Relaxed structures from a DFT study of these cases:
- dicarbonyl(cyclopentadienyl)(ethyl)ruthenium adsorbed on a full inhibitor layer of acetic acid (bound by AcOH + OH* → C2H3O2* + H2O; 0.7 per nm²) on methylated amorphous SiO2 (a model of SiOCH), with 2.8 Si-CH3 and 1.4 OH per nm²
- the reaction O-H* + RuCpEt(CO)2 → O-RuEt(CO)2* + CpH (RuCpEt(CO)2 = dicarbonyl(cyclopentadienyl)(ethyl)ruthenium) at a full inhibitor layer of acetic acid (bound by AcOH + OH* → C2H3O2* + H2O; 0.7 per nm²) on methylated amorphous SiO2 (a model of SiOCH), with 2.8 Si-CH3 and 1.4 OH per nm²
- the reaction RuCpEt(CO)2 → Ru(C5H5)Et(CO)* + CO (RuCpEt(CO)2 = dicarbonyl(cyclopentadienyl)(ethyl)ruthenium) at a full inhibitor layer of acetic acid (bound by AcOH + OH* → C2H3O2* + H2O; 0.7 per nm²) on methylated amorphous SiO2 (a model of SiOCH), with 2.8 Si-CH3 and 1.4 OH per nm²
- the reaction O-H* + RuCpEt(CO)2 → O-Ru(C5H5)(CO)2* + C2H6 (RuCpEt(CO)2 = dicarbonyl(cyclopentadienyl)(ethyl)ruthenium) at a full inhibitor layer of acetic acid (bound by AcOH + OH* → C2H3O2* + H2O; 0.7 per nm²) on methylated amorphous SiO2 (a model of SiOCH), with 2.8 Si-CH3 and 1.4 OH per nm²
- the reaction [C2H3O2]* + RuCpEt(CO)2 → [C2H3O2]Ru(C5H5)Et(CO)* + CO (RuCpEt(CO)2 = dicarbonyl(cyclopentadienyl)(ethyl)ruthenium) at a full inhibitor layer of acetic acid (bound by AcOH + OH* → C2H3O2* + H2O; 0.7 per nm²) on methylated amorphous SiO2 (a model of SiOCH), with 2.8 Si-CH3 and 1.4 OH per nm²

They can include metastable forms and reference structures, such as a clean host or a free molecule. Learned potentials proposed many of the starting structures, and made any amorphous part.

A slab (C6H22O57Si29), relaxed in r2SCAN+rVV10 with the first 34 atoms held:
114
Lattice="12.0481 0 0 -0.1842 12.0409 0 0 0 25" pbc="T T F"
H 6.495 8.504 6
H 1.397 2.37 6.221
H 5.891 4.253 6.189
H 11.44 11.547 6.235
O 0.269 11.591 6.618
O 0.771 2.226 6.933
O 8.161 3.645 7.092
H 10.633 4.226 7.212
Si 6.606 3.958 7.436
Si 6.571 8.685 7.449
Si 0.771 0.764 7.654
O 7.192 10.182 7.744
H 2.94 4.14 7.884
Si 9.444 3.98 8.027
O 5.941 2.668 8.148
O 7.549 7.546 8.092
O 5.076 8.57 8.086
O 2.237 0.405 8.21
O 6.488 5.182 8.481
O 9.145 0.083 8.704
O 11.695 0.874 8.784
O 9.067 5.368 8.81
O 3.884 10.753 8.875
O 9.703 2.679 8.951
Si 7.654 6.183 8.968
Si 7.948 10.878 9.001
Si 3.326 0.06 9.347
Si 10.2 1.178 9.301
Si 4.285 9.267 9.312
O 8.806 9.659 9.647
O 2.968 8.441 9.835
O 6.863 11.426 10.101
O 5.329 9.28 10.562
O 2.308 11.819 10.685
Si 3.013 4.296 9.331
O 3.005 5.891 9.468
O 4.475 1.164 9.66
Si 5.365 2.515 9.667
O 4.384 3.747 9.99
O 1.804 3.591 10.153
O 7.305 6.458 10.517
Si 2.849 7.023 10.579
O 6.54 2.63 10.803
O 10.323 1.09 10.905
Si 9.199 9.479 11.215
O 1.408 6.792 11.293
O 10.675 10.019 11.496
O 11.732 3.261 11.551
O 4.138 7.029 11.577
Si 1.307 3.307 11.671
O 9.016 7.965 11.718
Si 7.088 11.466 11.714
Si 10.472 2.334 11.927
O 9.043 3.154 11.881
Si 4.969 8.398 11.919
Si 7.577 2.412 12.031
Si 7.673 7.088 11.951
Si 2.003 0.284 12.137
O 7.933 0.847 12.059
O 8.172 10.351 12.098
O 1.966 1.921 12.22
O 0.307 11.821 12.292
O 6.41 7.961 12.517
O 1.692 4.571 12.645
O 5.86 11.272 12.744
Si 1.16 6.116 12.753
Si 11.447 10.603 12.789
O 3.988 9.231 12.887
O 8.003 5.96 13.035
O 2.756 11.586 13.224
O 0.277 9.351 13.301
O 10.767 1.814 13.422
O 11.698 6.116 13.356
O 7.06 2.762 13.53
H 9.207 3.888 13.724
O 1.929 7.16 13.748
O 10.405 11.234 13.893
Si 3.349 10.272 13.963
Si 1.139 8.471 14.357
Si 5.948 11.252 14.409
Si 10.28 0.687 14.464
O 9.169 4.267 14.613
Si 8.503 5.762 14.573
H 7.024 9.12 14.729
H 8.262 10.367 14.704
O 8.745 0.997 14.807
O 6.199 0.736 14.929
Si 7.354 1.867 14.897
Si 11.304 6.471 14.935
O 2.273 9.479 14.892
O 9.712 6.793 14.964
O 4.523 10.715 14.957
C 7.259 10.136 15.051
O 1.036 0.328 15.201
H 6.225 5.47 15.421
O 0.063 7.839 15.39
H 11.411 4.155 15.75
C 7.104 6.036 15.731
H 6.839 7.096 15.728
O 11.043 0.912 15.921
C 0.324 0.72 16.09
H 0.877 5.037 16.056
C 11.835 5.11 16.058
H 7.244 10.16 16.143
C 7.246 2.762 16.493
H 6.332 3.351 16.564
H 8.103 3.403 16.679
H 7.354 5.761 16.755
H 11.519 5.318 17.083
H 7.205 1.997 17.272
C 0.773 1.065 17.472
H 1.825 0.824 17.59
H 0.612 2.131 17.64
H 0.169 0.53 18.205

A slab (C15H32O59RuSi29), relaxed in r2SCAN+rVV10 with the first 34 atoms held:
136
Lattice="12.0481 0 0 -0.1842 12.0409 0 0 0 30" pbc="T T F"
H 6.495 8.504 6
H 1.397 2.37 6.221
H 5.891 4.253 6.189
H 11.44 11.547 6.235
O 0.269 11.591 6.618
O 0.771 2.226 6.933
O 8.161 3.645 7.092
H 10.633 4.226 7.212
Si 6.606 3.958 7.436
Si 6.571 8.685 7.449
Si 0.771 0.764 7.654
O 7.192 10.182 7.744
H 2.94 4.14 7.884
Si 9.444 3.98 8.027
O 5.941 2.668 8.148
O 7.549 7.546 8.092
O 5.076 8.57 8.086
O 2.237 0.405 8.21
O 6.488 5.182 8.481
O 9.145 0.083 8.704
O 11.695 0.874 8.784
O 9.067 5.368 8.81
O 3.884 10.753 8.875
O 9.703 2.679 8.951
Si 7.654 6.183 8.968
Si 7.948 10.878 9.001
Si 3.326 0.06 9.346
Si 10.2 1.178 9.301
Si 4.285 9.267 9.312
O 8.806 9.659 9.647
O 2.968 8.441 9.835
O 6.863 11.426 10.101
O 5.329 9.28 10.562
O 2.308 11.819 10.685
Si 3.019 4.295 9.328
O 3.02 5.89 9.457
O 4.472 1.163 9.656
Si 5.364 2.511 9.666
O 4.386 3.744 9.991
O 1.807 3.594 10.148
O 7.305 6.447 10.52
Si 2.858 7.02 10.567
O 6.532 2.616 10.803
O 10.318 1.09 10.905
Si 9.193 9.475 11.218
O 1.406 6.794 11.257
O 11.709 3.277 11.505
O 10.667 10.007 11.524
O 4.137 7.026 11.574
Si 1.281 3.307 11.654
O 9.01 7.958 11.715
Si 7.082 11.463 11.717
Si 10.454 2.352 11.907
O 9.021 3.16 11.862
Si 4.967 8.398 11.921
Si 7.564 2.406 12.034
Si 7.671 7.079 11.955
Si 1.991 0.271 12.138
O 7.928 0.842 12.075
O 8.157 10.339 12.096
O 1.924 1.915 12.216
O 0.311 11.777 12.305
O 6.405 7.95 12.517
O 1.648 4.578 12.632
Si 1.131 6.133 12.71
O 5.847 11.27 12.738
Si 11.403 10.609 12.833
O 3.981 9.229 12.886
O 8.011 5.96 13.048
O 2.756 11.586 13.224
O 11.653 6.185 13.269
O 10.762 1.867 13.408
O 0.155 9.339 13.432
O 7.049 2.771 13.527
O 1.885 7.162 13.731
H 9.165 3.838 13.759
O 10.343 11.306 13.867
Si 3.339 10.266 13.968
Si 1.109 8.454 14.394
Si 5.939 11.249 14.406
Si 10.279 0.754 14.472
O 4.011 3.11 14.484
O 9.139 4.237 14.639
Si 8.487 5.738 14.589
H 7.073 9.133 14.658
O 8.754 1.073 14.846
H 8.262 10.424 14.758
O 6.203 0.734 14.918
Si 7.332 1.89 14.908
Si 11.309 6.357 14.884
O 2.261 9.457 14.882
H 11.962 4.021 15.025
O 9.735 6.717 15.004
C 7.253 10.139 15.042
O 4.513 10.715 14.955
C 3.069 2.9 15.064
O 1.009 0.143 15.208
H 6.199 5.522 15.434
O 0.084 7.712 15.451
C 11.95 4.85 15.738
C 7.095 6.063 15.739
H 6.864 7.131 15.723
O 11.108 1.024 15.878
C 0.373 0.729 16.048
H 11.069 10.258 16.04
H 0.924 5.032 16.082
H 7.192 10.108 16.133
H 9.749 9.12 16.241
C 7.159 2.79 16.496
H 6.259 3.404 16.517
H 11.353 4.531 16.591
H 8.021 3.407 16.73
H 7.333 5.792 16.768
C 10.49 9.715 16.788
H 9.174 11.414 17.179
C 0.904 1.231 17.346
H 7.054 2.027 17.272
H 0.895 2.323 17.321
H 1.914 0.865 17.497
Ru 11.746 8.258 17.679
C 9.799 10.694 17.723
H 10.074 5.669 17.791
C 1.061 9.464 17.775
O 1.9 10.24 17.992
H 0.256 0.915 18.164
H 10.522 11.273 18.303
C 10.573 6.388 18.422
H 9.148 10.19 18.441
H 0.579 5.507 18.707
H 8.969 7.882 18.722
C 11.932 6.312 18.884
C 9.975 7.551 18.927
C 0.114 7.47 19.667
C 10.961 8.271 19.676
H 1.031 7.719 20.177
H 10.802 9.178 20.236

A slab (C14H32O58RuSi29), relaxed in r2SCAN+rVV10 with the first 34 atoms held:
134
Lattice="12.0481 0 0 -0.1842 12.0409 0 0 0 30" pbc="T T F"
H 6.495 8.504 6
H 1.397 2.37 6.221
H 5.891 4.253 6.189
H 11.44 11.547 6.235
O 0.269 11.591 6.618
O 0.771 2.226 6.933
O 8.161 3.645 7.092
H 10.633 4.226 7.212
Si 6.606 3.958 7.436
Si 6.571 8.685 7.449
Si 0.771 0.764 7.654
O 7.192 10.182 7.744
H 2.94 4.14 7.884
Si 9.444 3.98 8.027
O 5.941 2.668 8.148
O 7.549 7.546 8.092
O 5.076 8.57 8.086
O 2.237 0.405 8.21
O 6.488 5.182 8.481
O 9.145 0.083 8.704
O 11.695 0.874 8.784
O 9.067 5.368 8.81
O 3.884 10.753 8.875
O 9.703 2.679 8.951
Si 7.654 6.183 8.968
Si 7.948 10.878 9.001
Si 3.326 0.06 9.346
Si 10.2 1.178 9.301
Si 4.285 9.267 9.312
O 8.806 9.659 9.647
O 2.968 8.441 9.835
O 6.863 11.426 10.101
O 5.329 9.28 10.562
O 2.308 11.819 10.685
Si 3.018 4.293 9.329
O 3.018 5.889 9.457
O 4.473 1.163 9.656
Si 5.364 2.512 9.665
O 4.386 3.745 9.991
O 1.808 3.59 10.149
O 7.306 6.447 10.52
Si 2.858 7.02 10.566
O 6.534 2.617 10.801
O 10.316 1.09 10.905
Si 9.194 9.475 11.218
O 1.406 6.798 11.257
O 11.711 3.275 11.509
O 10.668 10.005 11.525
O 4.137 7.024 11.574
Si 1.284 3.305 11.656
O 9.011 7.958 11.714
Si 7.081 11.463 11.717
Si 10.455 2.351 11.908
O 9.022 3.158 11.868
Si 4.967 8.397 11.92
Si 7.563 2.407 12.034
Si 7.672 7.08 11.954
Si 1.992 0.27 12.139
O 7.926 0.843 12.075
O 8.158 10.34 12.096
O 1.924 1.912 12.217
O 0.311 11.775 12.308
O 6.405 7.95 12.517
O 1.649 4.577 12.631
Si 1.133 6.131 12.709
O 5.846 11.267 12.738
Si 11.404 10.606 12.834
O 3.98 9.223 12.886
O 8.012 5.963 13.049
O 2.754 11.579 13.223
O 11.656 6.181 13.275
O 10.763 1.862 13.408
O 0.153 9.335 13.437
O 7.04 2.772 13.525
H 9.168 3.843 13.747
O 1.887 7.162 13.728
O 10.343 11.302 13.87
Si 3.339 10.262 13.967
Si 1.111 8.45 14.394
Si 5.938 11.248 14.406
Si 10.275 0.75 14.47
O 9.144 4.237 14.63
Si 8.493 5.738 14.588
H 7.072 9.134 14.66
O 8.749 1.07 14.841
H 8.263 10.424 14.757
O 6.199 0.734 14.916
Si 7.329 1.889 14.905
Si 11.314 6.351 14.889
O 2.262 9.454 14.883
H 0.17 4.098 15.014
O 9.742 6.716 15.006
C 7.254 10.14 15.043
O 4.514 10.708 14.954
O 1.005 0.158 15.212
H 6.208 5.522 15.45
O 0.091 7.705 15.456
C 7.106 6.065 15.745
H 6.874 7.133 15.723
C 11.948 4.848 15.762
O 11.096 1.022 15.881
C 0.362 0.74 16.051
H 7.194 10.11 16.134
H 11.106 10.269 16.056
H 9.79 9.119 16.214
H 0.788 5.099 16.344
H 11.214 4.383 16.417
C 7.161 2.789 16.493
H 6.247 3.382 16.526
H 8.011 3.427 16.714
H 7.352 5.802 16.775
C 10.514 9.712 16.785
H 9.186 11.401 17.172
C 0.894 1.254 17.345
H 7.085 2.027 17.272
H 0.978 2.342 17.269
H 1.868 0.817 17.541
Ru 11.764 8.252 17.684
C 9.799 10.673 17.718
H 10.166 5.61 17.8
C 1.08 9.457 17.781
O 1.92 10.232 17.994
H 0.201 1.038 18.157
H 10.505 11.243 18.327
C 10.625 6.356 18.431
H 9.13 10.154 18.409
H 8.967 7.804 18.664
H 0.642 5.536 18.792
C -0.077 6.327 18.928
C 9.979 7.51 18.899
C 0.1 7.51 19.69
C 10.924 8.273 19.657
H 0.996 7.796 20.219
H 10.726 9.185 20.196

A slab (C6H22O57Si29), relaxed in r2SCAN+rVV10 with the first 34 atoms held:
114
Lattice="12.0481 0 0 -0.1842 12.0409 0 0 0 25" pbc="T T F"
H 6.495 8.504 6
H 1.397 2.37 6.221
H 5.891 4.253 6.189
H 11.44 11.547 6.235
O 0.269 11.591 6.618
O 0.771 2.226 6.933
O 8.161 3.645 7.092
H 10.633 4.226 7.212
Si 6.606 3.958 7.436
Si 6.571 8.685 7.449
Si 0.771 0.764 7.654
O 7.192 10.182 7.744
H 2.94 4.14 7.884
Si 9.444 3.98 8.027
O 5.941 2.668 8.148
O 7.549 7.546 8.092
O 5.076 8.57 8.086
O 2.237 0.405 8.21
O 6.488 5.182 8.481
O 9.145 0.083 8.704
O 11.695 0.874 8.784
O 9.067 5.368 8.81
O 3.884 10.753 8.875
O 9.703 2.679 8.951
Si 7.654 6.183 8.968
Si 7.948 10.878 9.001
Si 3.326 0.06 9.347
Si 10.2 1.178 9.301
Si 4.285 9.267 9.312
O 8.806 9.659 9.647
O 2.968 8.441 9.835
O 6.863 11.426 10.101
O 5.329 9.28 10.562
O 2.308 11.819 10.685
Si 3.015 4.299 9.331
O 3.007 5.893 9.474
O 4.473 1.164 9.662
Si 5.366 2.514 9.67
O 4.385 3.747 9.989
O 1.803 3.595 10.149
O 7.306 6.462 10.517
Si 2.846 7.026 10.584
O 6.533 2.622 10.815
O 10.327 1.088 10.903
Si 9.202 9.478 11.211
O 1.405 6.799 11.297
O 11.728 3.266 11.539
O 10.682 10.025 11.472
O 4.133 7.034 11.585
Si 1.3 3.318 11.666
O 9.018 7.967 11.72
Si 7.095 11.466 11.714
Si 10.466 2.341 11.917
O 9.039 3.159 11.863
Si 4.966 8.403 11.919
Si 7.58 2.409 12.038
Si 7.672 7.09 11.954
Si 2.007 0.297 12.132
O 7.943 0.844 12.063
O 8.18 10.352 12.098
O 1.965 1.93 12.212
O 0.314 11.835 12.328
O 6.407 7.967 12.516
O 1.688 4.578 12.64
O 5.865 11.269 12.742
Si 1.156 6.123 12.759
Si 11.443 10.6 12.771
O 3.974 9.252 12.868
O 7.998 5.965 13.039
O 0.28 9.353 13.28
O 2.734 11.618 13.259
O 10.756 1.82 13.407
O 11.697 6.127 13.363
O 7.089 2.747 13.546
H 9.219 3.9 13.738
O 1.93 7.169 13.749
O 10.409 11.231 13.877
Si 3.35 10.283 13.959
Si 1.136 8.478 14.349
Si 5.962 11.241 14.409
Si 10.32 0.693 14.47
O 9.17 4.28 14.625
Si 8.5 5.773 14.581
H 7.055 9.102 14.665
H 8.271 10.368 14.742
O 6.24 0.717 14.936
O 8.789 0.991 14.857
Si 7.387 1.857 14.919
Si 11.299 6.482 14.945
O 2.259 9.504 14.881
O 4.529 10.715 14.948
O 9.708 6.812 14.958
C 7.26 10.105 15.041
H 6.23 5.461 15.443
O 0.048 7.868 15.38
C 7.101 6.048 15.736
H 6.817 7.102 15.711
O 11.286 0.933 15.764
H 11.451 4.17 15.78
H 0.883 5.09 16.095
C 11.84 5.142 16.078
H 7.2 10.079 16.132
H 10.789 10.326 16.373
C 7.256 2.762 16.506
H 6.348 3.364 16.548
H 8.116 3.392 16.709
H 7.359 5.801 16.766
C 11.462 0.286 16.959
H 9.424 11.259 16.971
H 11.511 5.346 17.1
C 10.488 11.062 17.122
H 7.179 2.006 17.292
O 0.158 0.746 17.772
H 10.653 10.658 18.117

A slab (C15H32O59RuSi29), relaxed in r2SCAN+rVV10 with the first 34 atoms held:
136
Lattice="12.0481 0 0 -0.1842 12.0409 0 0 0 30" pbc="T T F"
H 6.495 8.504 6
H 1.397 2.37 6.221
H 5.891 4.253 6.189
H 11.44 11.547 6.235
O 0.269 11.591 6.618
O 0.771 2.226 6.933
O 8.161 3.645 7.092
H 10.633 4.226 7.212
Si 6.606 3.958 7.436
Si 6.571 8.685 7.449
Si 0.771 0.764 7.654
O 7.192 10.182 7.744
H 2.94 4.14 7.884
Si 9.444 3.98 8.027
O 5.941 2.668 8.148
O 7.549 7.546 8.092
O 5.076 8.57 8.086
O 2.237 0.405 8.21
O 6.488 5.182 8.481
O 9.145 0.083 8.704
O 11.695 0.874 8.784
O 9.067 5.368 8.81
O 3.884 10.753 8.875
O 9.703 2.679 8.951
Si 7.654 6.183 8.968
Si 7.948 10.878 9.001
Si 3.326 0.06 9.346
Si 10.2 1.178 9.301
Si 4.285 9.267 9.312
O 8.806 9.659 9.647
O 2.968 8.441 9.835
O 6.863 11.426 10.101
O 5.329 9.28 10.562
O 2.308 11.819 10.685
Si 3.021 4.302 9.335
O 3.008 5.895 9.486
O 4.474 1.165 9.664
Si 5.372 2.514 9.674
O 4.393 3.748 9.99
O 1.812 3.599 10.161
O 7.298 6.467 10.512
Si 2.847 7.03 10.596
O 6.543 2.622 10.821
O 10.335 1.087 10.904
Si 9.207 9.467 11.204
O 1.413 6.8 11.322
O 10.701 9.993 11.425
O 11.737 3.265 11.553
O 4.133 7.045 11.597
Si 1.31 3.324 11.678
O 9.016 7.958 11.72
Si 7.105 11.462 11.714
Si 10.487 2.328 11.931
O 9.059 3.147 11.885
Si 4.964 8.416 11.929
Si 7.593 2.404 12.044
Si 7.662 7.091 11.951
Si 2.004 0.3 12.127
O 7.956 0.84 12.058
O 8.199 10.354 12.092
O 1.969 1.932 12.223
O 0.308 11.839 12.3
O 6.409 7.98 12.515
O 1.689 4.577 12.661
Si 11.467 10.573 12.716
O 5.882 11.269 12.748
Si 1.16 6.124 12.786
O 3.978 9.266 12.882
O 7.97 5.952 13.026
O 0.334 9.348 13.212
O 2.729 11.623 13.251
O 10.805 1.791 13.418
O 11.698 6.129 13.384
O 7.113 2.735 13.558
H 9.246 3.934 13.697
O 1.93 7.166 13.784
O 10.404 11.178 13.811
Si 3.348 10.3 13.972
Si 1.139 8.497 14.34
Si 10.341 0.628 14.429
Si 5.973 11.225 14.416
O 9.221 4.31 14.587
Si 8.492 5.778 14.564
H 6.973 9.05 14.68
H 8.246 10.264 14.714
O 8.83 0.961 14.837
H 3.451 1.429 14.802
Si 7.435 1.841 14.922
Si 11.262 6.542 14.941
O 9.669 6.863 14.915
O 2.252 9.523 14.886
O 4.522 10.756 14.948
O 6.295 0.697 14.953
C 7.232 10.047 15.039
O 0.002 7.941 15.344
H 1.204 2.74 15.461
H 6.254 5.37 15.464
O 11.328 0.72 15.75
C 7.103 5.998 15.737
H 6.764 7.035 15.712
C 3.23 1.881 15.754
H 11.359 4.292 15.944
C 2.061 2.6 16.104
H 7.19 10.032 16.131
H 0.818 5.203 16.175
C 11.776 5.274 16.161
H 10.211 10.076 16.186
C 7.392 2.746 16.512
C 3.995 7.579 16.54
H 6.492 3.35 16.618
H 8.268 3.373 16.652
C 11.321 11.818 16.7
H 7.388 5.772 16.765
C 4.06 1.853 16.918
H 9.241 11.355 16.922
H 5.019 1.369 16.988
O 3.055 7.193 17.027
C 10.209 10.854 16.955
H 11.461 5.576 17.163
H 7.374 1.994 17.306
O 0.31 11.765 17.329
C 2.176 3.078 17.435
Ru 2.295 0.807 17.599
H 10.361 10.383 17.922
C 3.05 11.322 17.934
C 3.424 2.606 17.958
H 1.446 3.664 17.97
O 3.744 10.408 18.122
H 3.835 2.825 18.931
H 0.528 1.303 19.48
C 1.511 0.826 19.585
H 0.622 10.814 19.69
H 2.131 1.5 20.183
C 1.181 11.532 20.293
H 2.154 11.086 20.507
H 0.652 11.639 21.249

A slab (C14H32O58RuSi29), relaxed in r2SCAN+rVV10 with the first 34 atoms held:
134
Lattice="12.0481 0 0 -0.1842 12.0409 0 0 0 30" pbc="T T F"
H 6.495 8.504 6
H 1.397 2.37 6.221
H 5.891 4.253 6.189
H 11.44 11.547 6.235
O 0.269 11.591 6.618
O 0.771 2.226 6.933
O 8.161 3.645 7.092
H 10.633 4.226 7.212
Si 6.606 3.958 7.436
Si 6.571 8.685 7.449
Si 0.771 0.764 7.654
O 7.192 10.182 7.744
H 2.94 4.14 7.884
Si 9.444 3.98 8.027
O 5.941 2.668 8.148
O 7.549 7.546 8.092
O 5.076 8.57 8.086
O 2.237 0.405 8.21
O 6.488 5.182 8.481
O 9.145 0.083 8.704
O 11.695 0.874 8.784
O 9.067 5.368 8.81
O 3.884 10.753 8.875
O 9.703 2.679 8.951
Si 7.654 6.183 8.968
Si 7.948 10.878 9.001
Si 3.326 0.06 9.346
Si 10.2 1.178 9.301
Si 4.285 9.267 9.312
O 8.806 9.659 9.647
O 2.968 8.441 9.835
O 6.863 11.426 10.101
O 5.329 9.28 10.562
O 2.308 11.819 10.685
Si 3.02 4.3 9.335
O 3.004 5.893 9.486
O 4.474 1.165 9.665
Si 5.372 2.514 9.673
O 4.392 3.749 9.99
O 1.813 3.594 10.161
O 7.297 6.467 10.512
Si 2.845 7.029 10.595
O 6.543 2.623 10.82
O 10.334 1.087 10.905
Si 9.206 9.468 11.205
O 1.41 6.801 11.319
O 10.7 9.993 11.434
O 11.736 3.263 11.552
O 4.131 7.043 11.595
Si 1.309 3.321 11.678
O 9.013 7.959 11.721
Si 7.104 11.464 11.713
Si 10.485 2.328 11.931
O 9.058 3.147 11.888
Si 7.661 7.092 11.95
Si 4.962 8.414 11.926
Si 7.591 2.405 12.044
Si 2.004 0.297 12.129
O 7.955 0.841 12.058
O 8.197 10.354 12.093
O 1.968 1.93 12.226
O 0.308 11.836 12.302
O 6.407 7.978 12.515
O 1.685 4.577 12.658
Si 11.465 10.573 12.725
O 5.879 11.273 12.746
Si 1.156 6.123 12.781
O 3.978 9.264 12.881
O 7.969 5.954 13.026
O 0.33 9.348 13.226
O 2.727 11.617 13.254
O 10.804 1.792 13.42
O 11.691 6.13 13.377
O 7.105 2.736 13.556
H 9.235 3.935 13.702
O 1.927 7.161 13.782
O 10.406 11.183 13.821
Si 3.347 10.293 13.974
Si 1.141 8.491 14.347
Si 10.337 0.634 14.434
Si 5.972 11.229 14.413
O 9.203 4.31 14.593
Si 8.484 5.782 14.565
H 7.005 9.065 14.651
H 8.255 10.297 14.717
O 8.823 0.967 14.833
H 3.482 1.389 14.84
Si 7.427 1.845 14.921
Si 11.259 6.536 14.937
O 9.666 6.861 14.918
O 2.258 9.512 14.89
O 4.526 10.747 14.948
O 6.287 0.701 14.955
C 7.242 10.059 15.03
O 0.005 7.928 15.35
H 1.218 2.693 15.431
H 6.238 5.391 15.45
C 7.088 6.013 15.732
H 6.762 7.055 15.704
O 11.315 0.736 15.76
C 3.242 1.857 15.78
H 11.353 4.274 15.911
C 2.063 2.569 16.094
C 11.771 5.253 16.142
H 7.192 10.027 16.122
H 0.813 5.179 16.153
H 10.204 10.101 16.218
C 7.383 2.751 16.511
H 6.483 3.355 16.617
H 8.259 3.378 16.651
C 11.29 11.857 16.736
H 7.363 5.784 16.762
H 9.212 11.379 16.925
C 4.052 1.852 16.96
C 10.183 10.886 16.98
H 5.015 1.381 17.053
H 11.457 5.539 17.149
H 7.365 1.999 17.304
C 2.147 3.068 17.423
O 0.257 11.834 17.402
Ru 2.283 0.805 17.626
H 1.404 3.661 17.932
C 3.003 11.288 17.92
C 3.391 2.618 17.973
H 10.322 10.425 17.954
O 3.666 10.353 18.11
H 3.777 2.849 18.954
C 1.759 0.789 19.703
H 11.828 11.594 19.792
H 1.199 1.718 19.863
H 1.273 10.698 20.031
C 0.776 11.65 20.233
H 2.69 0.876 20.268
H 0.644 11.726 21.319
